Relaxed point defects in NaYW2O8 (C2/m)

Each is one defect in a periodic cell, named by the atoms that it adds and removes. Nearby atoms may have rearranged, and its site needn't be the most stable one. Unless it was free, the lattice is the bulk crystal's, which may come from another functional.

Na in place of one O atom (Na9O63W16Y8, charge -1), loosely relaxed in r2SCAN:
96
Lattice="0 -10.6551 0 1.2254 0 11.5565 -9.2939 -5.3276 5.7601" pbc="T T T"
O -1.188 -10.609 0.851
O -1.039 -8.067 2.035
O -1.199 -5.266 1.963
O -1.009 -2.43 2.074
Na -4.356 -11.565 2.746
Na -2.084 -9.864 2.943
W -2.14 -6.952 2.891
W -2.112 -3.553 2.919
Na 0.221 -0.874 3.192
O -3.23 -8.093 3.721
O -3.019 -5.284 3.837
O -3.256 -2.521 3.807
O -5.929 -9.373 4.343
O -0.94 -6.614 4.333
O -5.99 -12.052 4.359
O -0.956 -3.972 4.371
O -3.126 -10.614 4.945
O -0.711 -9.303 5.236
O -5.661 -6.746 5.206
O -5.641 -4.021 5.193
O -0.733 -1.383 5.22
W -7.055 -10.709 5.606
W -2.043 -5.322 5.628
Y -4.307 -8.576 5.747
Y -9.242 -13.965 5.825
Y -9.219 -7.409 5.754
Y -4.438 -12.875 5.951
W -1.594 -10.667 5.979
W -6.541 -5.367 5.96
O -2.938 -6.727 6.239
O -7.947 -12.065 6.344
O -7.921 -9.311 6.277
O -2.951 -3.976 6.366
O -5.474 -10.738 6.55
O -0.493 -5.348 6.587
O -7.661 -14.767 7.207
O -2.678 -12.001 7.233
O -2.69 -9.342 7.221
O -7.604 -6.733 7.199
O -0.623 -10.662 7.732
O -5.535 -5.445 7.666
O -5.265 -8.273 7.757
O -0.42 -7.847 7.8
O -0.35 -2.829 7.819
O -5.298 -13.328 7.881
Na -3.508 -4.765 8.537
Na -8.376 -10.965 8.62
W -6.325 -7.119 8.615
Na -4.534 -10.965 8.7
W -1.55 -8.881 8.686
Na 0.451 -4.93 8.715
W -1.464 -1.738 8.674
W -6.598 -14.39 8.825
O -7.708 -13.151 9.487
O -7.602 -8.051 9.472
O -2.432 -10.646 9.622
O -2.641 -7.806 9.554
O -2.571 -2.807 9.557
O -5.104 -4.018 10.04
O -0.374 -9.314 10.131
O -5.275 -6.667 10.066
O -0.361 -1.301 10.16
O -2.444 -5.298 10.733
O -7.465 -10.6 10.776
O -5.031 -12.01 11.049
O -0.008 -3.938 10.996
O -5.002 -9.241 11.055
O -0.034 -6.702 11.092
W -6.407 -5.137 11.151
W -1.518 -10.616 11.384
Y -8.54 -8.476 11.51
Y -8.631 -12.763 11.553
Y -3.733 -7.275 11.56
Y -3.716 -3.274 11.572
W -5.892 -10.613 11.739
W -0.908 -5.297 11.72
O -7.384 -6.584 11.773
O -7.31 -14.541 12.102
O -2.398 -11.979 12.134
O -2.358 -9.226 12.099
O -4.751 -5.252 12.238
O -7.053 -11.951 13.001
O -7.001 -9.28 12.999
O -2.076 -6.565 12.999
O -2.015 -3.942 12.994
O -4.984 -10.619 13.516
O -4.743 -13.391 13.612
O -4.722 -7.739 13.634
Na -7.753 -5.06 14.253
W -5.797 -8.887 14.443
W -5.981 -12.427 14.468
Na -3.96 -5.346 14.474
O -7.043 -13.591 15.275
O -6.986 -7.896 15.308
O -6.782 -10.714 15.392
O -6.911 -5.397 16.553

Na in place of one O atom (Na9O63W16Y8, charge -3), loosely relaxed in r2SCAN:
96
Lattice="0 -10.6551 0 1.2254 0 11.5565 -9.2939 -5.3276 5.7601" pbc="T T T"
O -1.214 -10.558 0.817
O -1.288 -5.337 1.97
O -0.918 -2.499 1.967
Na 0.221 -7.21 2.414
W -2.186 -3.464 2.84
Na -4.106 -10.614 2.948
Na -0.183 -0.33 2.942
W -2.622 -6.957 3.214
O -3.26 -2.293 3.616
O -3.26 -8.557 3.669
O -3.153 -5.005 3.741
O -0.982 -3.943 4.227
O -5.941 -11.981 4.278
O -5.986 -9.311 4.339
O -0.972 -6.7 4.314
O -3.182 -10.789 5.069
O -0.758 -9.297 5.253
O -5.692 -6.557 5.349
O -5.794 -3.848 5.259
O -0.703 -1.394 5.286
W -2.157 -5.494 5.449
W -7.055 -10.702 5.555
Y -4.328 -8.227 5.701
Y -9.194 -7.398 5.73
Y -4.256 -12.855 5.764
Y 0.529 -3.316 5.799
W -1.616 -10.675 5.974
O -8.021 -12.074 6.178
W -6.624 -5.124 6.189
O -2.973 -3.947 6.179
O -7.922 -9.301 6.279
O -0.457 -5.327 6.432
O -5.556 -10.797 6.552
O -2.958 -6.626 6.608
O -2.744 -9.327 7.199
O -7.996 -14.545 7.3
O -2.72 -12.012 7.279
O -7.684 -6.632 7.318
O -0.673 -10.669 7.746
O -5.324 -13.208 7.818
O -5.429 -8.272 7.8
O -0.44 -7.803 7.819
O -5.508 -5.465 7.847
O -0.393 -2.822 7.864
W -6.452 -14.374 8.541
Na -8.536 -9.771 8.455
Na -3.334 -5.247 8.511
Na -4.543 -10.8 8.61
W -1.579 -8.891 8.624
Na 0.401 -5.287 8.592
W -6.44 -7.128 8.709
W -1.558 -1.778 8.707
O -2.683 -7.847 9.53
O -2.657 -2.908 9.523
O -7.581 -13.261 9.573
O -2.476 -10.694 9.61
O -7.616 -8.144 9.59
O -7.396 -5.379 9.632
O -0.431 -9.384 10.067
O -5.335 -6.724 10.16
O -5.353 -4.049 10.186
O -0.403 -1.362 10.173
O -7.439 -10.637 10.653
O -2.536 -5.385 10.793
O -4.989 -12.018 10.975
O -5.01 -9.269 11.022
O -0.023 -4.119 10.989
O -0.144 -6.889 11.205
W -1.551 -10.638 11.388
W -6.489 -5.295 11.391
Y -8.663 -12.725 11.466
Y -3.731 -3.315 11.516
Y -3.694 -7.356 11.583
W -5.909 -10.656 11.658
W -0.954 -5.412 11.805
O -2.427 -12.009 12.09
O -2.428 -9.253 12.065
O -7.341 -6.718 12.086
O -7.413 -14.65 12.168
O -4.913 -5.322 12.377
O -7.001 -12 12.91
O -2.019 -3.9 12.888
O -7.057 -9.372 12.95
O -2.258 -6.568 13.07
O -4.969 -10.655 13.471
O -4.7 -13.488 13.553
O -4.799 -7.841 13.574
Na -7.832 -5.66 14.317
W -5.846 -12.412 14.367
W -5.902 -8.938 14.409
Na -4.14 -5.295 14.687
O -6.979 -13.53 15.162
O -7.066 -7.862 15.222
O -6.787 -10.693 15.321
O -6.977 -5.4 16.575
Y -8.008 -14.078 17.071

Na in place of one O atom (Na9O63W16Y8, charge +2, atomic moments summing to 0.8 μB), loosely relaxed in r2SCAN:
96
Lattice="0 -10.6551 0 1.2254 0 11.5565 -9.2939 -5.3276 5.7601" pbc="T T T"
Y -0.01 -2.072 0.054
O -1.219 -10.691 0.823
O -1.215 -5.391 1.997
O -0.977 -8.184 2.085
O -1.108 -2.517 2.088
Na -2.742 -11.622 2.621
Na -0.049 -10.119 2.924
W -2.093 -3.747 2.923
W -2.126 -7.134 2.953
O -3.334 -2.776 3.746
O -3.188 -8.237 3.874
O -3.007 -5.449 3.891
O -5.915 -11.981 4.344
O -5.947 -9.279 4.322
O -0.941 -6.707 4.401
O -0.966 -3.999 4.419
O -2.919 -11.024 4.764
O -0.555 -9.467 5.155
O -5.677 -3.941 5.234
O -5.725 -6.673 5.259
W -7.02 -10.628 5.592
Y -4.292 -12.795 5.743
W -2.081 -5.383 5.672
Y -9.219 -13.853 5.771
Y -4.479 -8.425 5.852
W -1.778 -10.41 6.018
W -6.573 -5.281 5.983
O -7.888 -11.997 6.336
O -7.9 -9.247 6.28
O -2.958 -3.984 6.319
O -3 -6.713 6.411
O -5.398 -10.593 6.485
O -0.499 -5.382 6.611
O -7.627 -14.607 7.241
O -2.704 -11.948 7.178
O -2.754 -9.278 7.215
O -7.704 -6.624 7.245
O -0.685 -10.589 7.73
O -5.604 -5.305 7.727
O -0.406 -2.772 7.692
O -5.314 -13.103 7.824
O -0.399 -7.823 7.813
O -5.435 -8.138 7.851
Na -8.363 -11.038 8.608
Na -3.499 -5.577 8.633
W -1.516 -1.749 8.605
W -6.394 -14.22 8.674
Na -4.553 -10.868 8.701
W -1.482 -8.888 8.725
W -6.585 -7.085 8.698
Na 0.448 -5.71 8.765
O -7.567 -13.174 9.517
O -2.654 -7.815 9.515
O -2.608 -2.83 9.487
O -2.442 -10.639 9.596
O -7.686 -8.171 9.552
O -7.38 -5.333 9.618
O -5.362 -6.683 10.12
O -5.296 -4.032 10.127
O -0.367 -1.306 10.077
O -0.365 -9.297 10.152
O -7.458 -10.727 10.818
O -2.531 -5.374 10.802
O -4.97 -12.064 10.976
O -0.053 -6.717 11.044
O -5.047 -9.301 11.077
O -0.095 -3.964 11.099
W -1.523 -10.687 11.335
W -6.468 -5.384 11.389
Y -3.665 -3.305 11.531
Y -8.573 -12.789 11.562
Y -8.552 -8.771 11.579
Y -3.748 -7.406 11.551
W -5.845 -10.733 11.757
W -0.962 -5.359 11.762
O -7.291 -14.635 12.1
O -2.362 -12.077 12.069
O -2.402 -9.31 12.058
O -7.423 -6.737 12.054
O -4.884 -5.418 12.337
O -6.979 -12.032 13.005
O -7.042 -9.402 13.039
O -2.045 -6.761 13.05
O -2.081 -4.11 13.022
O -4.937 -10.727 13.5
O -4.702 -13.578 13.601
O -4.784 -7.924 13.582
Na -3.167 -9.507 14.137
W -5.783 -12.451 14.442
Na -7.837 -5.465 14.406
W -5.987 -8.884 14.49
Na -3.91 -5.05 14.533
O -6.966 -13.451 15.312
O -7.049 -7.728 15.296
O -6.747 -10.627 15.393
O -6.941 -5.272 16.612

Na in place of one O atom (Na9O63W16Y8, charge -2, atomic moments summing to 0.8 μB), loosely relaxed in r2SCAN:
96
Lattice="0 -10.6551 0 1.2254 0 11.5565 -9.2939 -5.3276 5.7601" pbc="T T T"
O -1.198 -10.567 0.797
O -1.287 -5.364 2.004
O -0.917 -2.494 1.975
W -2.174 -3.455 2.844
Na -4.113 -10.585 2.935
Na -0.164 -0.342 2.934
W -2.58 -6.901 3.23
O -3.255 -2.299 3.628
O -3.307 -8.461 3.686
O -3.171 -5.024 3.762
O -1.002 -3.95 4.242
O -5.935 -11.974 4.269
O -5.992 -9.309 4.333
O -0.976 -6.698 4.296
O -3.188 -10.756 5.055
O -0.762 -9.289 5.239
O -5.781 -3.854 5.257
O -0.713 -1.39 5.27
O -5.653 -6.572 5.355
W -7.061 -10.695 5.541
W -2.178 -5.472 5.506
Y -9.192 -7.387 5.72
Y -4.287 -12.813 5.759
Y -4.374 -8.313 5.768
Y 0.545 -3.292 5.797
W -1.617 -10.668 5.964
O -8.003 -12.082 6.159
W -6.602 -5.138 6.183
O -3.004 -3.967 6.195
O -7.928 -9.302 6.275
O -0.503 -5.332 6.439
O -5.545 -10.769 6.532
O -2.981 -6.647 6.606
O -2.745 -9.33 7.201
O -7.987 -14.555 7.292
O -2.723 -12.016 7.261
O -7.672 -6.639 7.31
O -0.678 -10.67 7.732
O -5.328 -13.2 7.811
O -5.437 -8.29 7.83
O -0.439 -7.802 7.81
O -5.501 -5.473 7.848
O -0.404 -2.83 7.848
Na -9 -12.511 8.144
Na -8.536 -9.747 8.446
W -6.443 -14.38 8.534
Na -4.548 -10.803 8.618
W -1.574 -8.89 8.623
Na -3.352 -5.259 8.55
Na 0.402 -5.28 8.599
W -6.445 -7.126 8.719
W -1.561 -1.781 8.696
O -2.673 -7.847 9.535
O -2.658 -2.911 9.515
O -7.582 -13.275 9.57
O -2.471 -10.696 9.609
O -7.635 -8.132 9.593
O -7.389 -5.38 9.628
O -0.422 -9.388 10.059
O -5.335 -6.729 10.165
O -5.344 -4.053 10.18
O -0.401 -1.371 10.157
O -7.459 -10.639 10.665
O -2.527 -5.396 10.804
O -4.997 -12.018 10.972
O -5.015 -9.27 11.016
O -0.017 -4.143 11.014
O -0.147 -6.924 11.269
W -1.547 -10.636 11.379
W -6.483 -5.292 11.389
Y -8.634 -12.75 11.465
Y -3.727 -3.309 11.514
Y -3.699 -7.366 11.59
W -5.914 -10.655 11.655
W -0.959 -5.429 11.818
O -2.414 -12.012 12.083
O -2.418 -9.256 12.073
O -7.343 -6.713 12.081
O -7.408 -14.647 12.164
O -4.91 -5.319 12.373
O -7.004 -11.998 12.909
O -7.063 -9.367 12.947
O -2.006 -3.907 12.906
O -2.273 -6.554 13.099
O -4.688 -13.48 13.544
O -4.974 -10.648 13.463
O -4.802 -7.832 13.577
Na -7.837 -5.669 14.304
W -5.839 -12.409 14.355
W -5.909 -8.932 14.402
Na -4.195 -5.271 14.677
O -6.964 -13.537 15.145
O -7.075 -7.864 15.218
O -6.788 -10.692 15.317
O -6.947 -5.415 16.559
Y -7.977 -14.101 17.041

Na in place of one Y atom (Na9O64W16Y7, charge -2), loosely relaxed in r2SCAN:
96
Lattice="0 -10.6551 0 1.2254 0 11.5565 -9.2939 -5.3276 5.7601" pbc="T T T"
O -1.226 -10.816 0.795
O -1.284 -5.374 1.929
O -1.034 -2.566 2.029
O -1.088 -8.274 2.125
Na -0.15 -10.34 2.761
Na -4.122 -10.641 2.855
W -2.16 -7.124 2.871
W -2.194 -3.571 2.898
O -3.335 -8.126 3.753
O -3.077 -5.306 3.845
O -3.268 -2.443 3.754
O -5.92 -9.323 4.264
O -1.009 -6.658 4.326
O -1.009 -4.011 4.342
O -5.978 -12.006 4.352
O -3.164 -10.642 4.989
O -0.704 -9.274 5.236
O -5.662 -3.964 5.214
O -5.624 -6.711 5.322
O -0.718 -1.384 5.266
W -7.085 -10.661 5.596
W -2.134 -5.33 5.593
Na -9.291 -13.731 5.761
Y -4.343 -12.74 5.77
Y -4.347 -8.577 5.777
Y 0.613 -7.412 5.777
Y 0.612 -3.252 5.777
W -1.587 -10.648 5.949
W -6.565 -5.32 5.946
O -7.914 -9.216 6.231
O -2.986 -6.716 6.307
O -3.013 -3.961 6.318
O -7.926 -11.917 6.471
O -5.465 -10.626 6.506
O -0.546 -5.337 6.546
O -7.613 -14.662 7.206
O -2.72 -11.987 7.196
O -2.727 -9.337 7.21
O -7.679 -6.65 7.24
O -0.658 -10.65 7.707
O -5.596 -5.344 7.743
O -5.359 -13.121 7.812
O -5.392 -8.181 7.823
O -0.439 -7.833 7.802
O -0.442 -2.84 7.788
W -6.497 -14.22 8.631
Na -8.477 -10.745 8.602
Na -4.551 -10.656 8.653
W -1.574 -8.891 8.682
W -6.512 -7.089 8.662
Na 0.407 -5.44 8.715
Na -3.52 -5.331 8.661
W -1.559 -1.761 8.651
O -7.632 -13.164 9.511
O -7.629 -8.171 9.523
O -2.712 -7.794 9.503
O -2.678 -2.855 9.489
O -2.475 -10.67 9.57
O -7.414 -5.324 9.606
O -0.458 -9.334 10.107
O -5.352 -6.661 10.118
O -5.343 -4.011 10.103
O -0.391 -1.321 10.071
O -7.525 -10.665 10.769
O -0.143 -6.589 10.845
O -2.606 -5.299 10.809
O -5.085 -12.045 11.008
O -5.058 -9.29 10.996
O -0.159 -3.887 11.086
W -1.506 -10.647 11.366
W -6.483 -5.321 11.364
Y -3.727 -7.413 11.544
Y -3.724 -3.25 11.536
Y 1.224 -2.063 11.555
W -5.937 -10.658 11.722
W -0.986 -5.334 11.719
O -2.446 -12.038 11.989
O -7.352 -6.712 12.048
O -7.367 -14.602 12.076
O -2.408 -9.291 12.1
O -4.907 -5.316 12.324
O -7.062 -11.987 12.99
O -7.062 -9.339 12.971
O -2.092 -6.679 12.961
O -2.151 -3.996 13.051
O -4.993 -10.632 13.469
O -4.733 -13.452 13.56
O -4.805 -7.771 13.561
W -5.908 -12.451 14.444
W -5.879 -8.9 14.417
Na -7.923 -15.664 14.548
Na -3.947 -5.328 14.456
O -6.979 -13.603 15.189
O -7.04 -7.895 15.286
O -6.786 -10.701 15.385
O -6.844 -5.486 16.515

Na in place of one W atom (Na9O64W15Y8, charge -5), loosely relaxed in r2SCAN:
96
Lattice="0 -10.6551 0 1.2254 0 11.5565 -9.2939 -5.3276 5.7601" pbc="T T T"
Y -0.056 -8.499 0.081
O -1.218 -10.722 0.769
O -1.268 -5.163 1.833
O -0.643 -8.229 1.921
O -1.071 -2.456 2.032
Na -4.107 -10.122 2.836
Na -0.232 -10.131 2.927
Na -2.167 -7.202 2.884
W -2.17 -3.586 2.884
Na -4.779 -6.319 3.099
O -3.27 -2.455 3.736
O -3.696 -8.223 3.848
O -3.073 -5.162 3.937
O -5.951 -12.001 4.319
O -6.053 -9.332 4.311
O -0.961 -3.951 4.303
O -0.958 -6.61 4.59
O -3.122 -10.72 4.998
O -0.667 -9.296 5.245
O -5.719 -6.711 5.272
O -5.665 -3.951 5.278
O -0.683 -1.395 5.324
W -2.095 -5.412 5.548
W -7.05 -10.641 5.574
Y -4.235 -12.809 5.727
Y -4.283 -8.497 5.688
Y 0.602 -7.342 5.816
Y 0.545 -3.328 5.782
W -1.573 -10.653 5.954
W -6.583 -5.313 5.953
O -7.969 -9.278 6.248
O -7.914 -12.039 6.257
O -2.897 -3.9 6.307
O -5.484 -10.664 6.517
O -3.055 -6.617 6.472
O -0.521 -5.219 6.649
O -7.58 -14.66 7.216
O -2.711 -11.937 7.226
O -2.683 -9.309 7.202
O -7.684 -6.675 7.208
O -0.634 -10.624 7.745
O -5.601 -5.366 7.741
O -5.321 -13.16 7.804
O -0.41 -7.801 7.838
O -0.41 -2.793 7.841
O -5.437 -8.245 7.899
Na -8.853 -11.647 8.43
Na -3.411 -5.23 8.472
Na -4.573 -10.42 8.637
W -6.437 -14.243 8.66
W -1.557 -8.874 8.662
W -6.549 -7.104 8.664
W -1.558 -1.73 8.662
Na 0.296 -5.225 8.857
O -7.566 -13.183 9.538
O -2.706 -7.803 9.487
O -2.704 -2.795 9.484
O -2.481 -10.625 9.58
O -7.662 -8.118 9.58
O -7.427 -5.31 9.619
O -0.432 -9.309 10.123
O -5.388 -6.652 10.115
O -5.321 -4.028 10.119
O -0.403 -1.282 10.098
O -2.594 -5.221 10.679
O -7.491 -10.69 10.759
O -0.06 -6.619 10.857
O -5.039 -12.046 10.986
O -5.057 -9.29 10.982
O -0.219 -3.901 11.018
W -1.543 -10.654 11.37
W -6.496 -5.353 11.38
Y -3.717 -7.343 11.509
Y -3.661 -3.328 11.543
Y 1.12 -2.156 11.597
W -5.913 -10.679 11.704
W -1.019 -5.413 11.778
O -2.432 -12.05 12.002
O -7.352 -14.617 12.101
O -2.448 -9.297 12.08
O -7.371 -6.718 12.099
O -4.918 -5.363 12.325
O -2.156 -6.612 12.736
O -7.021 -11.98 12.969
O -7.088 -9.355 12.965
O -2.155 -3.953 13.022
O -4.747 -13.444 13.505
O -4.981 -10.637 13.465
O -4.844 -7.854 13.545
W -5.86 -12.432 14.42
W -5.971 -8.915 14.424
Na -7.833 -5.1 14.449
O -6.971 -13.574 15.184
O -6.808 -10.694 15.343
O -7.088 -7.834 15.28
O -6.924 -5.337 16.567

Na in place of one W atom (Na9O64W15Y8, charge -4, atomic moments summing to 0.8 μB), loosely relaxed in r2SCAN:
96
Lattice="0 -10.6551 0 1.2254 0 11.5565 -9.2939 -5.3276 5.7601" pbc="T T T"
Y -0.028 -8.531 0.022
O -1.205 -10.701 0.759
O -1.266 -5.168 1.842
O -0.613 -8.266 1.996
O -1.069 -2.449 2.036
Na -4.106 -10.26 2.842
Na -0.237 -10.272 2.927
Na -2.168 -7.157 2.886
W -2.17 -3.581 2.885
Na -4.809 -6.235 3.06
O -3.271 -2.447 3.732
O -3.725 -8.256 3.778
O -3.074 -5.167 3.93
O -5.948 -11.996 4.326
O -6.02 -9.324 4.318
O -0.967 -3.954 4.309
O -0.966 -6.619 4.587
O -3.135 -10.693 5.009
O -0.679 -9.293 5.241
O -5.711 -6.709 5.245
O -5.671 -3.948 5.279
O -0.692 -1.39 5.304
W -2.101 -5.413 5.547
W -7.056 -10.643 5.579
Y -4.236 -12.813 5.732
Y -4.31 -8.531 5.743
Y 0.6 -7.34 5.82
Y 0.548 -3.327 5.781
W -6.577 -5.318 5.95
W -1.572 -10.653 5.956
O -7.918 -12.041 6.272
O -7.966 -9.278 6.251
O -2.915 -3.918 6.315
O -3.073 -6.649 6.423
O -5.484 -10.636 6.524
O -0.532 -5.227 6.646
O -7.618 -14.651 7.212
O -2.711 -11.942 7.225
O -2.696 -9.307 7.207
O -7.683 -6.672 7.199
O -0.641 -10.624 7.738
O -5.613 -5.347 7.726
O -5.346 -13.155 7.793
O -0.414 -7.802 7.837
O -0.412 -2.797 7.835
O -5.425 -8.218 7.868
Na -8.821 -11.566 8.466
Na -3.414 -5.222 8.47
W -6.456 -14.232 8.66
Na -4.583 -10.435 8.67
W -1.557 -8.876 8.662
W -6.549 -7.096 8.66
W -1.559 -1.737 8.662
Na 0.299 -5.22 8.858
O -7.577 -13.165 9.536
O -2.701 -7.803 9.488
O -2.703 -2.798 9.489
O -2.475 -10.625 9.586
O -7.651 -8.125 9.567
O -7.427 -5.313 9.606
O -0.419 -9.308 10.118
O -5.383 -6.644 10.101
O -5.333 -4.013 10.109
O -0.405 -1.288 10.098
O -2.584 -5.228 10.682
O -7.493 -10.681 10.769
O -0.042 -6.651 10.905
O -5.04 -12.043 10.996
O -5.053 -9.289 10.987
O -0.2 -3.919 11.01
W -1.543 -10.656 11.369
W -6.495 -5.349 11.373
Y -3.714 -7.342 11.505
Y -3.664 -3.328 11.545
Y 1.119 -2.159 11.591
W -5.913 -10.675 11.711
W -1.014 -5.414 11.781
O -2.425 -12.046 12.021
O -7.354 -14.617 12.094
O -2.434 -9.294 12.085
O -7.37 -6.715 12.088
O -4.916 -5.356 12.317
O -2.147 -6.623 12.74
O -7.025 -11.97 12.983
O -7.075 -9.339 12.974
O -2.148 -3.957 13.018
O -4.756 -13.45 13.515
O -4.981 -10.638 13.476
O -4.83 -7.838 13.551
W -5.859 -12.423 14.424
W -5.954 -8.904 14.425
Na -7.826 -5.113 14.417
O -6.982 -13.547 15.212
O -7.065 -7.827 15.291
O -6.796 -10.675 15.356
O -6.923 -5.308 16.561

Y in place of one O atom (Na8O63W16Y9, charge +1), loosely relaxed in r2SCAN:
96
Lattice="0 -10.6551 0 1.2254 0 11.5565 -9.2939 -5.3276 5.7601" pbc="T T T"
O -1.166 -10.696 0.887
O -1.177 -5.318 2.002
O -1.132 -8.245 2.128
O -0.95 -2.427 2.112
Na -3.122 -9.719 2.686
W -2.089 -6.975 2.941
Y 0.158 -0.539 2.861
W -2.075 -3.572 2.972
O -3.309 -7.906 3.84
O -2.983 -5.241 3.875
O -3.191 -2.537 3.877
O -5.974 -12.083 4.343
O -5.895 -9.393 4.361
O -0.909 -6.603 4.359
O -0.909 -3.966 4.405
O -3.122 -10.508 4.91
O -0.687 -1.244 5.015
O -5.705 -6.717 5.209
O -0.679 -9.227 5.285
O -5.763 -3.981 5.322
W -7.023 -10.756 5.603
W -2.04 -5.312 5.667
Y -9.271 -13.944 5.829
Y -4.339 -8.559 5.827
W -1.597 -10.616 5.917
Y -4.46 -12.903 5.982
W -6.637 -5.394 5.957
O -7.927 -12.115 6.333
O -7.911 -9.366 6.263
O -2.938 -6.702 6.298
O -2.946 -3.971 6.403
O -5.462 -10.788 6.571
O -0.471 -5.342 6.602
O -2.639 -11.996 7.138
O -7.695 -6.751 7.144
O -2.679 -9.319 7.214
O -7.837 -14.875 7.33
O -0.626 -10.667 7.689
O -5.437 -8.258 7.74
O -5.596 -5.462 7.715
O -0.396 -7.847 7.837
O -0.329 -2.828 7.763
O -5.34 -13.397 7.916
Na -8.312 -11.014 8.594
Na -3.506 -4.782 8.554
W -1.452 -1.744 8.606
W -1.547 -8.892 8.673
W -6.312 -7.03 8.702
Na 0.475 -4.984 8.695
Na -4.554 -11.264 8.798
W -6.597 -14.48 8.895
O -7.722 -13.261 9.55
O -7.813 -7.734 9.467
O -2.585 -2.793 9.483
O -2.412 -10.676 9.591
O -2.627 -7.821 9.558
O -0.356 -9.359 10.13
O -5.111 -4.081 10.127
O -0.334 -1.339 10.101
O -5.297 -6.697 10.162
O -7.419 -10.555 10.743
O -2.454 -5.313 10.779
O -5.015 -12.035 11.049
O -0.011 -3.997 10.987
O -4.937 -9.258 11.055
O -0.057 -6.749 11.132
W -1.465 -10.67 11.324
W -6.375 -5.144 11.373
Y -8.519 -8.484 11.506
Y -8.631 -12.715 11.594
Y -3.655 -7.332 11.575
Y -3.661 -3.294 11.572
W -5.853 -10.613 11.728
W -0.913 -5.332 11.756
O -7.339 -6.585 11.907
O -2.362 -12.031 12.057
O -2.318 -9.283 12.053
O -7.27 -14.503 12.19
O -4.727 -5.274 12.343
O -7.04 -11.918 12.997
O -6.944 -9.284 12.979
O -2.049 -6.585 13.039
O -1.957 -3.927 13.024
O -4.921 -10.64 13.51
O -4.78 -13.418 13.58
O -4.621 -7.811 13.636
Na -3.187 -11.928 14.172
Na -7.807 -5.082 14.337
W -5.739 -8.929 14.434
W -5.996 -12.444 14.465
Na -3.91 -5.622 14.551
O -7.07 -13.581 15.281
O -6.93 -7.904 15.266
O -6.747 -10.723 15.375
O -6.956 -5.38 16.525
Y -7.984 -7.541 17.202

Y in place of one O atom (Na8O63W16Y9, charge +3), loosely relaxed in r2SCAN:
96
Lattice="0 -10.6551 0 1.2254 0 11.5565 -9.2939 -5.3276 5.7601" pbc="T T T"
O -1.122 -10.595 0.736
O -1.137 -5.25 2.023
O -0.956 -2.494 2.059
Y -0.026 -7.168 2.337
Na -4.086 -10.738 2.846
W -2.143 -3.542 2.887
Na -0.187 -0.405 2.947
W -2.78 -7.062 3.227
O -3.359 -8.64 3.715
O -3.31 -2.484 3.678
O -3.138 -5.19 3.872
O -5.975 -12.007 4.323
O -5.986 -9.344 4.318
O -1.101 -6.728 4.269
O -1.02 -3.983 4.37
O -3.175 -10.811 5.065
O -5.599 -6.744 5.184
O -0.672 -1.404 5.236
O -0.751 -9.306 5.25
O -5.758 -3.976 5.266
W -7.082 -10.671 5.534
W -2.109 -5.29 5.622
Y -4.344 -12.753 5.77
Y -4.35 -8.716 5.796
Y 0.552 -7.407 5.879
W -6.507 -5.452 5.921
W -1.574 -10.709 5.969
O -3 -6.771 6.089
O -7.97 -12.031 6.316
O -7.926 -9.267 6.252
O -3.04 -3.998 6.389
O -5.523 -10.682 6.521
O -0.542 -5.349 6.559
O -2.755 -9.406 7.216
O -7.646 -6.62 7.209
O -2.726 -12.067 7.258
O -7.972 -14.477 7.355
O -0.674 -10.703 7.723
O -5.668 -5.237 7.696
O -5.482 -13.151 7.765
O -5.39 -8.125 7.799
O -0.511 -7.821 7.824
O -0.39 -2.833 7.829
Na -8.426 -9.549 8.411
W -1.61 -8.941 8.639
W -6.563 -14.212 8.665
Na -4.573 -10.819 8.718
W -6.426 -7.003 8.685
Na -3.477 -5.19 8.689
Na 0.411 -4.931 8.693
W -1.577 -1.82 8.69
O -7.7 -13.072 9.545
O -2.743 -7.912 9.513
O -2.639 -2.981 9.526
O -2.457 -10.75 9.623
O -7.578 -8.002 9.59
O -7.39 -5.271 9.615
O -0.432 -9.382 10.065
O -5.26 -6.531 10.067
O -5.387 -3.88 10.094
O -0.394 -1.398 10.137
O -7.531 -10.582 10.717
O -2.391 -5.564 10.799
O -5.025 -11.967 10.972
O -5.098 -9.213 11.002
O 0.026 -4.215 10.96
W -1.516 -10.664 11.379
W -6.445 -5.251 11.383
Y -3.724 -7.432 11.541
Y -3.706 -3.168 11.537
Y -8.638 -8.532 11.574
W -5.959 -10.614 11.672
O 0.006 -7.017 11.652
W -0.903 -5.438 11.831
O -7.354 -14.566 12.083
O -2.333 -12.057 12.135
O -2.414 -9.301 12.061
O -7.265 -6.663 12.094
O -4.833 -5.205 12.276
O -7.021 -11.978 12.919
O -1.991 -4.072 12.946
O -7.068 -9.335 12.981
O -2.188 -6.716 13.129
O -4.996 -10.615 13.47
O -4.644 -13.396 13.555
O -4.806 -7.771 13.564
Na -7.853 -5.86 14.249
W -5.857 -12.379 14.358
W -5.863 -8.901 14.399
Na -4.074 -4.844 14.498
O -6.938 -13.588 15.088
O -7.053 -7.884 15.259
O -6.801 -10.718 15.359
O -6.857 -5.462 16.498
Y -7.941 -14.163 16.919
Y -8.061 -7.443 17.269
